Relaxed structures: amorphous SiO2/HfO2 with an oxide layer of 75% Ce and 25% Y

Each slab has the added oxide between SiO2 below and HfO2 above. Learned potentials melted, quenched and relaxed it. DFT then relaxed only its middle, for up to 12 steps.

A slab (Ce6Hf24O111Si24Y2), relaxed in r2SCAN:
167
Lattice="10.5 0 0 0 10.5 0 0 0 29" pbc="T T F"
O 4.976 3.59 5.163
O 7.311 4.863 5.214
O 5.118 6.359 5.223
O 6.064 8.851 5.275
O 5.819 0.955 5.364
O 8.28 0.032 5.495
O 0.345 1.408 5.541
O 8.697 2.614 5.469
O 3.318 1.573 5.641
Si 5.746 4.946 5.679
Si 4.845 2.131 5.915
O 3.46 8.271 5.878
Si 6.719 10.214 5.9
Si 9.296 1.217 6.045
Si 8.514 4.124 6.027
O 9.864 5.05 5.972
Si 5.002 7.804 5.953
Si 1.825 1.175 6.219
O 1.703 10.051 6.224
O 1.164 7.209 6.43
Si 2.095 8.552 6.705
Si 0.31 5.913 7.004
O 5.679 4.941 7.312
O 5.481 2.404 7.425
O 1.847 2.175 7.507
O 7.958 3.794 7.523
O 6.62 9.999 7.537
O 5.318 7.782 7.553
O 9.252 0.925 7.674
O 1.253 4.799 7.736
Si 6.4 3.652 7.996
O 9.771 6.56 8.029
O 2.117 8.838 8.303
Si 1.799 3.466 8.485
Si 5.643 9.071 8.486
O 8.858 8.914 8.703
O 4.357 10.012 8.804
Si 8.951 0.05 8.992
Si 9.452 7.508 9.31
O 0.633 2.739 9.407
Si 2.894 9.74 9.406
O 2.962 3.797 9.532
O 6.625 3.381 9.605
O 7.795 0.902 9.794
O 10.261 0.203 9.916
O 2.259 0.648 9.88
O 6.127 8.522 9.912
Si 0.834 1.348 10.217
O 8.408 6.657 10.225
O 0.185 7.848 10.325
O 2.872 6.166 10.396
Si 7.612 2.362 10.524
O 2.998 8.868 10.739
O 9.025 3.102 10.896
Si 2.567 4.643 10.909
O 0.99 4.458 11.34
Si 3.126 7.404 11.394
Si 5.857 8.516 11.538
O 0.688 1.863 11.77
Si 8.18 6.713 11.837
O 6.742 2.212 11.88
Si 10.371 3.339 11.856
O 4.681 7.362 11.911
Si 0.374 7.994 11.951
O 3.602 4.253 12.065
O 5.496 9.938 12.108
O 7.258 7.991 12.156
O 1.837 7.376 12.387
Ce 5.73 4.082 12.517
O 7.526 5.414 12.492
O 9.664 7 12.556
O 0.264 9.454 12.56
O 9.893 3.688 13.339
Ce 1.844 0.051 13.723
O 3.784 0.84 13.773
Ce 6.081 0.623 13.877
O 5.416 3.01 14.11
O 1.452 1.935 14.587
O 1.439 5.585 14.619
O 8.084 1.008 14.67
O 6.84 9.201 14.717
Ce 10.034 5.834 14.825
O 1.892 8.808 14.986
Y 9.83 2.304 15.142
Ce 3.558 2.26 15.619
Ce 8.406 9.556 15.895
O 5.343 1 16.068
Y 2.911 6.062 16.12
O 9.728 7.635 16.082
O 10.176 0.438 16.24
O 9.919 4.215 16.168
O 4.186 4.314 16.24
O 2.833 0.22 16.251
O 3.9 8.007 16.329
Si 2.686 9.125 16.345
O 1.655 8.841 17.618
O 1.237 5.908 17.717
O 6.688 9.4 17.732
O 1.15 2.5 17.868
O 6.351 5.999 17.898
O 3.874 2.356 17.955
O 9.11 2.442 17.975
O 6.371 2.604 17.986
Hf 5.298 0.749 18.148
O 9.197 5.933 18.138
O 3.872 6.046 18.147
O 9.382 9.432 18.125
Hf 10.382 0.847 18.215
Hf 10.381 4.183 18.249
Hf 5.17 4.254 18.245
Hf 10.411 7.59 18.205
Hf 5.196 7.735 18.292
O 4.147 9.541 18.267
O 1.426 0.548 19.491
Hf 2.541 2.402 19.484
Hf 7.735 2.514 19.521
Hf 7.73 5.981 19.525
Hf 2.615 9.389 19.55
Hf 7.845 9.454 19.52
O 6.682 0.682 19.635
Hf 2.457 5.94 19.575
O 1.37 4.216 19.704
O 6.617 4.284 19.782
O 1.337 7.659 19.753
O 6.627 7.766 19.756
O 9.183 0.747 19.95
O 3.903 4.144 19.898
O 3.911 0.795 19.992
O 9.156 4.146 19.951
O 3.926 7.695 19.988
O 9.157 7.703 19.951
O 2.762 2.456 21.64
O 8.013 2.452 21.639
O 2.765 5.949 21.634
O 8.012 5.954 21.635
O 2.762 9.465 21.632
O 8.011 9.464 21.631
O 0.038 2.454 21.838
O 5.288 2.451 21.828
O 5.286 5.947 21.835
O 0.035 5.951 21.832
O 0.035 9.456 21.828
O 5.285 9.45 21.832
Hf 4.169 0.701 22.12
Hf 9.419 0.704 22.123
Hf 4.17 4.197 22.126
Hf 9.421 4.201 22.126
Hf 4.175 7.699 22.122
Hf 9.422 7.704 22.119
Hf 6.753 2.448 23.221
Hf 1.506 2.452 23.226
Hf 6.758 5.948 23.22
Hf 1.507 5.951 23.217
Hf 1.506 9.456 23.216
Hf 6.758 9.453 23.217
O 0.353 0.701 23.65
O 2.795 0.704 23.594
O 5.602 0.701 23.646
O 8.044 0.701 23.596
O 2.797 4.203 23.598
O 8.045 4.203 23.594
O 0.36 7.704 23.64
O 2.799 7.705 23.587
O 5.611 7.699 23.646
O 8.049 7.705 23.588
O 0.357 4.205 23.652
O 5.605 4.197 23.651

A slab (Ce6Hf24O111Si24Y2), relaxed in r2SCAN:
167
Lattice="10.5 0 0 0 10.5 0 0 0 30" pbc="T T F"
O 4.485 0.013 5.079
O 4.401 7.62 5.142
O 4.502 2.638 5.625
O 2.312 8.982 5.719
Si 3.951 9.093 5.678
O 3.802 5.15 5.821
Si 5.057 1.201 6.076
O 6.688 1.162 6.241
Si 4.222 6.594 6.422
O 2.048 3.235 6.453
Si 3.596 3.694 6.47
O 0.42 6.954 6.856
Si 1.615 8.083 6.928
O 8.996 0.065 7.128
O 10.227 4.294 7.079
O 4.698 9.013 7.142
O 5.656 6.439 7.165
O 2.917 7.122 7.337
O 8.428 6.353 7.354
Si 7.608 0.792 7.557
O 4.47 0.941 7.593
Si 0.862 3.185 7.554
Si 9.959 5.845 7.595
O 0.477 1.61 7.736
O 0.916 9.347 7.729
Si 10.395 0.1 7.99
O 4.059 3.789 8.017
Si 6.963 6.134 8.057
O 6.933 4.547 8.347
Si 5.059 10.08 8.289
O 8.03 2.126 8.428
O 6.671 10.283 8.456
O 1.39 3.783 8.98
Si 2.987 3.25 9.243
O 10.075 5.758 9.233
Si 7.345 3.304 9.322
O 6.904 7.098 9.38
O 2.834 1.637 9.533
O 9.968 0.216 9.557
O 4.253 9.79 9.626
O 5.822 2.929 9.816
Si 3.202 0.29 10.373
O 8.511 8.95 10.472
O 3.584 3.845 10.645
O 1.9 9.842 10.645
Si 8.858 0.003 10.713
O 8.161 3.648 10.656
O 0.823 7.291 10.728
Si 7.573 7.69 10.736
Si 10.158 6.131 10.802
O 7.579 0.912 10.91
Si 5.207 3.741 11.055
O 8.656 6.578 11.329
Si 1.575 8.502 11.505
O 5.389 5.273 11.561
O 3.974 0.676 11.721
O 0.138 5.088 11.986
O 6.559 7.924 11.964
O 2.974 7.915 12.093
O 9.589 0.359 12.188
Y 7.923 2.378 12.434
O 5.641 2.858 12.355
O 0.574 8.816 12.713
Ce 3.316 5.706 12.77
O 2.623 3.816 13.143
Y 6.786 6.012 13.178
Ce 4.661 9.134 13.31
Ce 3.784 2.056 13.444
O 8.405 4.528 13.407
Si 10.119 9.893 13.395
Si 10.038 4.614 13.487
O 4.803 7.053 13.668
O 2.937 10.373 13.804
O 10.434 3.101 13.961
O 8.84 9.098 14.002
O 5.476 0.825 14.195
O 4.933 4.53 14.321
O 0.391 0.316 14.476
O 0.124 5.644 14.587
O 8.192 1.656 14.741
O 7.804 6.881 15.121
O 6.384 9 15.088
O 2.885 5.972 15.193
Si 7.968 8.488 15.223
O 1.192 8.396 15.331
O 2.97 1.733 15.634
Si 4.277 5.238 15.611
Hf 2.16 10.043 15.646
O 3.851 8.91 15.657
Ce 10.169 1.953 15.849
Ce 6.722 0.812 15.882
Hf 1.039 6.627 16.063
O 5.379 6.188 16.325
O 8.317 9.34 16.553
O 3.886 4.125 16.754
Hf 5.198 8.144 16.826
Si 3.046 2.717 16.903
O 0.678 0.304 17.044
O 9.673 6.847 17.032
Ce 7.796 5.609 17.197
O 9.402 3.514 17.306
O 1.518 2.899 17.363
O 6.685 3.368 17.484
O 8.314 0.985 17.565
O 5.75 10.011 17.645
O 1.664 5.512 17.736
O 4.131 2.153 17.985
O 6.983 7.745 18.017
O 1.358 7.926 17.98
O 3.037 10.221 18.009
O 4.251 7.611 18.546
Hf 7.685 9.618 18.608
Hf 0.477 4.112 18.674
Hf 8.034 2.526 18.802
Hf 1.226 9.913 18.756
Hf 5.229 3.81 18.938
O 6.24 5.544 18.871
O 9.058 5.396 18.969
Hf 10.095 7.242 19.007
Hf 4.583 0.508 19.089
O 9.617 9.292 19.205
Hf 2.604 6.805 19.417
O 6.687 0.889 19.511
O 9.767 2.62 19.812
O 3.831 5.054 19.818
O 0.781 5.805 19.955
Hf 5.713 7.056 20.069
O 6.766 3.333 20.182
O 1.702 3.379 20.162
O 1.342 8.279 20.288
O 4.428 2.382 20.436
O 1.266 0.455 20.473
O 7.077 8.432 20.476
O 4.049 10.228 20.77
O 9.5 7.341 21.029
O 3.857 7.37 21.136
Hf 0.522 2.207 21.369
Hf 3.273 3.901 21.548
Hf 6.059 2 21.737
O 6.43 6.161 21.771
Hf 0.118 9.179 21.8
Hf 0.203 5.773 21.923
O 6.754 0.137 21.969
O 2.209 5.507 22.114
Hf 3.113 0.416 22.349
O 10.303 3.841 22.395
Hf 7.975 7.46 22.43
O 10.261 0.673 22.491
O 2.36 2.345 22.521
O 4.994 3.968 22.623
O 7.782 2.548 22.686
O 1.827 9.471 22.652
O 0.741 7.382 22.9
Hf 2.832 7.54 22.904
O 8.917 9.139 23.047
O 9.038 5.881 23.136
O 4.829 1.159 23.172
Hf 8.551 0.797 23.607
Hf 5.636 5.681 23.646
O 3.949 9.273 23.604
Hf 5.869 9.724 23.586
Hf 8.675 3.924 23.821
O 6.434 7.752 23.756
O 3.882 6.413 24.148
O 7.021 4.683 24.62
O 9.273 2.268 24.726
O 7.108 0.105 24.776

A slab (Ce6Hf24O111Si24Y2), relaxed in r2SCAN:
167
Lattice="10.5 0 0 0 10.5 0 0 0 29" pbc="T T F"
O 0.985 2.749 5.026
O 1.237 5.369 5.153
O 4.037 5.784 5.224
O 2.121 0.061 5.4
O 10.129 0.573 5.401
O 2.299 7.861 5.378
O 9.185 4.072 5.609
Si 1.067 1.28 5.735
Si 0.334 4.105 5.723
O 6.572 4.59 5.712
Si 2.515 6.272 5.701
O 8.583 8.67 5.705
O 7.373 2.01 5.788
O 6.233 7.219 5.772
Si 5.492 5.781 6.038
Si 7.741 3.559 6.24
O 6.373 9.893 6.245
Si 1.964 9.177 6.275
Si 9.562 9.841 6.314
Si 7.108 8.425 6.404
Si 7.122 0.737 6.803
O 0.416 9.106 6.825
O 8.574 0.166 7.33
O 1.441 1.63 7.304
O 0.587 4.054 7.324
O 2.531 6.176 7.319
O 5.068 5.57 7.598
O 2.905 9.26 7.601
O 7.752 3.458 7.895
O 3.155 3.699 7.869
Si 1.657 3.068 8.041
O 7.347 8.009 7.964
O 6.284 1.317 8.06
Si 3.575 5.255 8.153
Si 6.929 2.52 8.927
Si 2.586 9.407 9.233
O 3.513 5.805 9.616
Si 7.602 8.229 9.566
O 1.751 0.226 9.664
O 1.561 2.846 9.652
O 5.681 3.214 9.668
O 4.074 9.582 9.819
O 8.017 1.859 9.937
O 1.831 8.171 10.027
O 8.323 9.646 10.018
O 8.387 6.968 10.175
O 6.185 8.27 10.346
Si 1.931 1.523 10.641
Si 7.826 0.5 10.789
O 9.321 4.596 10.796
Si 5.279 9.493 10.835
O 6.619 5.197 10.916
O 6.195 0.327 10.98
Si 5.661 3.916 11.135
Si 8.162 5.661 11.121
Si 3.442 5.728 11.189
O 3.372 1.523 11.362
Si 1.393 7.645 11.531
O 4.128 4.334 11.593
O 1.871 5.996 11.605
O 0.761 1.749 11.738
O 4.318 6.915 11.806
O 10.394 7.777 12.009
O 8.494 0.741 12.235
Ce 0.251 3.764 12.19
O 6.141 2.929 12.28
O 4.745 9.38 12.392
O 2.354 8.389 12.64
O 8.233 5.936 12.743
Si 3.915 8.048 12.879
Ce 4.787 1.424 13.119
O 8.805 3.199 13.38
Si 8.378 1.621 13.608
Ce 8.977 7.914 13.757
O 7.36 9.087 13.809
O 0.952 3.632 14.086
O 6.917 1.521 14.31
O 4.383 7.587 14.322
O 3.494 1.966 14.44
Hf 7.792 4.888 14.568
O 9.386 1.018 14.735
O 5.859 4.617 15.026
O 1.683 6.583 15.031
O 7.47 6.904 15.148
O 9.636 5.51 15.156
O 10.2 8.471 15.653
Ce 6.223 8.702 15.733
O 5.313 0.285 15.843
Ce 10.374 3.104 15.88
O 8.132 3.351 15.928
Hf 3.354 6.588 15.89
O 0.992 1.142 16.206
Hf 7.072 1.46 16.42
O 7.859 10.036 16.449
Hf 9.955 10.325 16.415
Y 3.215 1.213 16.474
Si 5.301 4.524 16.54
O 3.672 4.662 16.485
Hf 0.265 6.518 16.481
O 4.192 8.276 16.668
O 5.74 3.081 17.202
O 0.412 4.662 17.384
O 5.754 5.871 17.357
O 9.047 1.533 17.541
O 2.262 6.849 17.66
O 9.393 6.896 17.954
O 2.633 10.131 17.999
O 2.767 2.421 18.247
O 6.221 0.944 18.329
O 10.213 9.757 18.381
Hf 3.636 8.354 18.575
O 5.834 8.349 18.654
Ce 2.521 4.716 19.132
Hf 6.022 2.886 19.313
O 7.313 4.495 19.285
O 4.721 4.448 19.445
Hf 6.023 6.161 19.375
Hf 9.452 8.184 19.449
Hf 9.36 0.862 19.465
Y 9.445 5.119 19.488
Hf 2.667 0.882 19.565
Hf 6.088 10.053 19.739
O 8.103 9.748 19.858
O 0.722 1.409 20.012
O 0.855 4.19 19.974
O 4.14 6.911 19.954
O 4.086 9.762 19.972
O 4.428 1.836 20.136
O 7.779 1.981 20.097
O 7.852 6.985 20.069
O 0.506 7.173 20.082
O 2.506 0.489 21.694
O 6.015 0.493 21.691
O 9.516 0.492 21.687
O 2.504 5.741 21.695
O 6.013 5.746 21.691
O 9.51 5.745 21.698
O 2.508 3.013 21.893
O 6.011 3.017 21.884
O 9.509 3.02 21.885
O 2.518 8.266 21.89
O 6.018 8.269 21.882
O 9.521 8.267 21.89
Hf 0.757 1.899 22.177
Hf 4.261 1.902 22.179
Hf 7.763 1.901 22.172
Hf 0.767 7.15 22.184
Hf 4.267 7.153 22.177
Hf 7.767 7.152 22.178
Hf 2.509 4.485 23.279
Hf 6.012 4.487 23.273
Hf 9.51 4.485 23.279
Hf 2.519 9.735 23.279
Hf 6.02 9.735 23.274
Hf 9.52 9.738 23.274
O 0.762 0.524 23.648
O 4.264 0.526 23.647
O 7.771 0.526 23.642
O 4.26 5.777 23.645
O 0.755 3.333 23.705
O 4.263 3.337 23.704
O 7.759 3.336 23.701
O 0.761 5.774 23.655
O 7.758 5.778 23.651
O 0.772 8.582 23.711
O 4.274 8.585 23.705
O 7.767 8.585 23.703

A slab (Ce6Hf24O111Si24Y2), relaxed in r2SCAN:
167
Lattice="10.5 0 0 0 10.5 0 0 0 29" pbc="T T F"
O 5.09 1.649 5.019
O 2.459 2.173 5.034
O 3.092 10.142 5.001
O 7.808 2.2 5.284
O 2.63 7.328 5.308
Si 3.602 1.123 5.504
O 6.095 4.151 5.545
O 10.441 2.784 5.599
Si 6.279 2.517 5.736
O 2.141 4.635 5.692
O 9.418 0.23 5.762
O 0.182 6.115 5.754
Si 1.507 3.139 5.931
Si 3.26 8.761 5.852
Si 9.194 1.832 6.06
Si 1.749 6.162 6.084
O 4.846 8.746 6.075
O 8.343 5.433 6.191
O 9.32 8.074 6.319
Si 6.777 5.261 6.536
O 6.265 6.781 6.491
O 7.219 9.412 6.614
Si 9.443 6.507 6.69
Si 8.832 9.543 6.715
Si 6.088 8.315 6.981
O 3.617 1.126 7.135
O 6.202 2.205 7.335
O 2.619 8.9 7.329
O 1.699 2.822 7.526
O 8.988 1.961 7.685
O 1.749 6.509 7.692
O 6.53 4.688 8.036
Si 3.077 2.262 8.162
O 9.324 9.931 8.213
O 4.138 3.494 8.262
O 9.465 6.393 8.322
Si 5.746 3.326 8.413
Si 2.61 7.685 8.404
O 5.972 8.357 8.614
O 3.969 6.852 8.718
Si 5.247 7.299 9.624
O 2.874 1.764 9.71
Y 8.999 2.343 9.734
O 1.876 8.113 9.743
Si 9.546 5.692 9.801
Ce 10.201 8.948 9.884
O 5.989 3.342 10.005
O 8.67 4.413 9.976
O 0.608 5.428 10.158
O 6.093 6.066 10.188
O 0.575 2.461 10.496
O 9.035 7.002 10.731
O 1.344 10.314 10.714
Si 1.694 1.351 10.807
O 4.721 8.106 10.949
Si 5.778 4.652 10.984
O 7.491 1.678 11.065
Ce 2.082 4.29 11.14
O 9.226 10.343 11.078
O 4.183 4.694 11.327
O 6.748 9.672 11.524
Si 7.833 0.339 11.787
Y 2.419 8.683 11.952
O 0.513 7.605 12.114
Si 5.503 8.915 12.178
O 6.721 4.606 12.28
O 2.159 1.703 12.353
Si 9.49 7.137 12.377
O 4.29 9.849 12.676
O 1.66 4.621 13.05
O 9.083 5.702 12.991
O 8.728 8.353 13.07
O 8.718 3.178 13.3
O 7.982 0.617 13.439
Si 7.927 4.599 13.368
O 3.25 7.32 13.496
O 5.96 8.109 13.502
Si 1.496 0.978 13.724
O 10.405 1.257 13.72
O 1.91 9.936 13.74
Si 8.945 1.82 14.121
Hf 2.301 5.903 14.428
Ce 7.712 9.065 14.825
O 7.339 4.766 14.853
Ce 4.119 8.966 14.857
O 1.994 1.706 15.084
O 0.905 7.021 15.13
O 5.928 9.804 15.538
O 8.4 7.147 15.631
O 8.629 1.952 15.7
O 3.451 5.253 15.816
Si 2.61 1.291 16.51
O 3.189 10.281 16.474
Hf 10.211 7.401 16.603
O 9.245 9.346 16.605
O 3.674 7.781 16.675
Ce 7.477 5.612 16.818
O 3.645 2.414 16.937
O 9.894 5.484 17.094
O 6.401 3.434 17.538
Hf 8.047 2.361 17.605
Hf 3.576 5.862 17.699
O 1.669 1.136 17.88
O 5.596 5.935 17.941
O 1.238 8.063 17.868
O 6.817 8.069 17.86
O 7.238 0.633 18.115
O 1.887 4.572 18.054
Hf 3.034 9.067 18.179
Hf 8.236 9.323 18.368
O 9.74 2.183 18.725
O 8.27 4.365 18.669
O 9.291 7.476 18.672
Hf 3.017 2.929 18.751
O 4.721 9.663 19.036
Ce 10.466 4.583 19.11
O 4.174 4.47 19.211
O 3.695 7.355 19.173
Hf 6.17 4.3 19.491
Hf 5.696 7.732 19.485
Hf 0.513 0.914 19.589
Hf 5.851 0.731 19.704
O 4.263 1.794 19.682
Hf 0.368 8.039 19.716
O 9.732 9.859 19.654
O 1.799 9.623 19.962
O 6.93 2.502 20.122
O 1.53 2.618 20.131
O 1.096 6.182 20.08
O 6.774 6.113 20.195
O 6.97 9.424 20.155
O 0.432 0.836 21.773
O 5.681 0.83 21.784
O 0.427 4.331 21.773
O 5.677 4.325 21.786
O 0.429 7.833 21.774
O 5.678 7.821 21.786
O 2.961 0.83 21.968
O 8.209 0.828 21.978
O 2.957 4.334 21.971
O 8.204 4.325 21.986
O 2.958 7.833 21.97
O 8.207 7.827 21.981
Hf 1.843 2.581 22.252
Hf 7.092 2.575 22.273
Hf 1.842 6.082 22.254
Hf 7.092 6.077 22.272
Hf 1.843 9.582 22.254
Hf 7.096 9.578 22.268
Hf 4.427 0.829 23.365
Hf 9.684 0.829 23.363
Hf 4.425 4.33 23.367
Hf 9.684 4.327 23.365
Hf 4.426 7.829 23.367
Hf 9.682 7.829 23.364
O 0.479 2.582 23.73
O 5.722 2.576 23.745
O 0.478 6.08 23.731
O 5.723 6.074 23.745
O 0.478 9.584 23.729
O 5.722 9.578 23.735
O 3.28 2.581 23.781
O 8.537 2.575 23.798
O 3.28 6.083 23.786
O 8.538 6.08 23.794
O 3.279 9.58 23.789
O 8.536 9.58 23.794

A slab (Ce6Hf24O111Si24Y2), relaxed in r2SCAN:
167
Lattice="10.5 0 0 0 10.5 0 0 0 29" pbc="T T F"
O 4.387 8.602 5.019
O 2.157 7.042 5.159
O 7.006 9.18 5.184
O 1.742 9.541 5.237
O 4.971 0.527 5.429
O 9.665 8.575 5.447
Si 2.89 8.423 5.595
Si 5.517 9.542 5.736
O 10.315 5.756 5.839
O 5.868 2.868 5.874
O 2.182 4.626 5.899
O 7.888 6.806 5.943
O 10.125 0.453 5.967
O 8.047 4.34 6.043
Si 8.16 8.385 6.018
Si 1.388 6 6.136
Si 0.329 9.527 6.057
O 3.144 2.26 6.182
Si 4.702 1.822 6.34
O 0.4 2.81 6.357
Si 8.85 5.644 6.508
Si 1.938 3.24 6.662
Si 7.188 3.207 6.765
Si 9.874 1.693 6.939
O 8.286 2.009 6.921
O 3.113 8.473 7.212
O 5.635 9.435 7.349
O 8.072 8.752 7.612
O 0.643 9.047 7.595
O 1.496 6.551 7.668
O 4.987 1.571 7.933
O 8.966 5.626 8.131
Si 1.843 8.073 8.136
O 1.97 3.516 8.246
O 6.578 3.609 8.235
O 10.328 1.296 8.423
Si 6.776 9.222 8.476
Si 5.421 2.761 9.008
O 4.29 3.873 9.328
O 6.932 0.022 9.38
O 6.379 7.959 9.432
Si 2.697 3.932 9.635
Si 9.277 5.64 9.714
O 2.194 7.982 9.699
Si 10.474 0.646 9.87
O 1.503 0.155 10.074
O 10.443 6.702 10.081
O 9.458 9.926 10.168
O 9.781 4.218 10.277
O 2.255 5.374 10.258
O 5.859 2.066 10.416
O 7.919 6.048 10.553
Si 1.476 6.759 10.617
O 2.384 2.78 10.715
Si 6.321 0.541 10.796
Si 6.955 7.377 10.826
O 10.015 1.736 10.956
O 5.081 10.133 11.327
Ce 2.835 9.858 11.457
Si 9.813 3.2 11.564
O 7.883 8.478 11.553
Si 8.805 9.81 11.671
O 7.576 0.484 11.875
O 5.891 6.924 11.933
O 1.596 7.438 12.052
Si 2.091 2.709 12.319
O 8.434 3.366 12.372
O 0.62 3.399 12.524
O 2.269 1.135 12.742
O 9.989 9.789 12.733
O 3.197 3.552 13.114
Ce 7.358 5.099 13.136
O 3.13 9.117 13.391
O 9.275 7.318 13.727
Y 5.391 8.475 13.686
O 5.997 3.711 13.93
Y 0.687 8.348 13.885
O 5.152 0.249 14.205
O 7.397 9.293 14.407
O 6.767 6.818 14.463
Ce 6.861 1.444 14.569
O 3.734 6.106 14.57
Si 8.066 7.842 14.65
O 8.639 4.758 14.834
Ce 3.055 0.415 15.031
Ce 3.987 3.941 15
O 1.352 10.049 15.308
O 2.227 2.536 15.555
Si 3.372 7.032 15.83
O 4.503 8.229 15.848
O 8.188 1.988 15.885
O 1.78 7.424 15.911
O 5.073 2.324 15.965
O 8.581 7.515 16.153
Hf 8.525 5.369 16.596
O 3.704 6.27 17.273
O 9.884 3.991 17.541
O 3.314 0.992 17.558
Ce 1.431 2.456 17.573
O 7.173 4.097 17.554
O 10.138 1.296 17.692
O 3.348 3.748 17.698
O 6.817 6.545 17.702
O 10.077 6.472 17.74
O 6.743 9.103 17.842
O 6.641 1.407 17.918
Hf 1.273 7.833 17.937
O 10.161 9.056 17.859
Hf 4.846 2.295 18.035
Hf 8.427 2.388 17.976
Hf 5.085 7.828 18.002
O 3.139 8.752 17.989
Hf 8.432 7.886 18.209
Hf 3.307 5.118 19.2
O 1.62 6.278 19.183
Hf 10.242 5.09 19.314
Hf 6.748 5.153 19.308
Hf 3.154 10.287 19.31
Hf 10.236 10.477 19.329
O 1.506 1.015 19.404
Hf 6.679 10.454 19.368
O 4.964 6.302 19.451
O 4.841 0.977 19.599
O 8.47 1.038 19.551
O 5.077 3.733 19.631
O 1.418 3.812 19.639
O 8.466 6.294 19.584
O 8.5 3.73 19.746
O 5.008 8.975 19.735
O 1.377 8.991 19.764
O 8.447 9.073 19.825
O 3.217 4.896 21.419
O 6.719 4.892 21.418
O 10.216 4.895 21.417
O 3.224 10.141 21.414
O 6.718 10.145 21.416
O 10.225 10.146 21.413
O 3.22 2.368 21.604
O 6.715 2.367 21.609
O 10.217 2.37 21.611
O 3.218 7.616 21.614
O 6.722 7.614 21.606
O 10.214 7.618 21.612
Hf 1.468 3.485 21.897
Hf 4.967 3.487 21.899
Hf 8.466 3.485 21.899
Hf 1.467 8.732 21.897
Hf 4.971 8.733 21.898
Hf 8.467 8.735 21.897
Hf 3.22 0.897 22.995
Hf 6.717 0.899 23
Hf 10.219 0.897 22.997
Hf 3.215 6.146 23.004
Hf 6.718 6.148 23.001
Hf 10.213 6.147 23.002
O 1.472 2.043 23.421
O 4.965 2.048 23.427
O 8.466 2.047 23.426
O 1.465 4.851 23.373
O 4.965 4.855 23.374
O 8.465 4.855 23.373
O 1.461 7.293 23.427
O 4.97 7.296 23.425
O 8.464 7.299 23.432
O 1.472 10.101 23.368
O 4.971 10.104 23.37
O 8.472 10.108 23.365
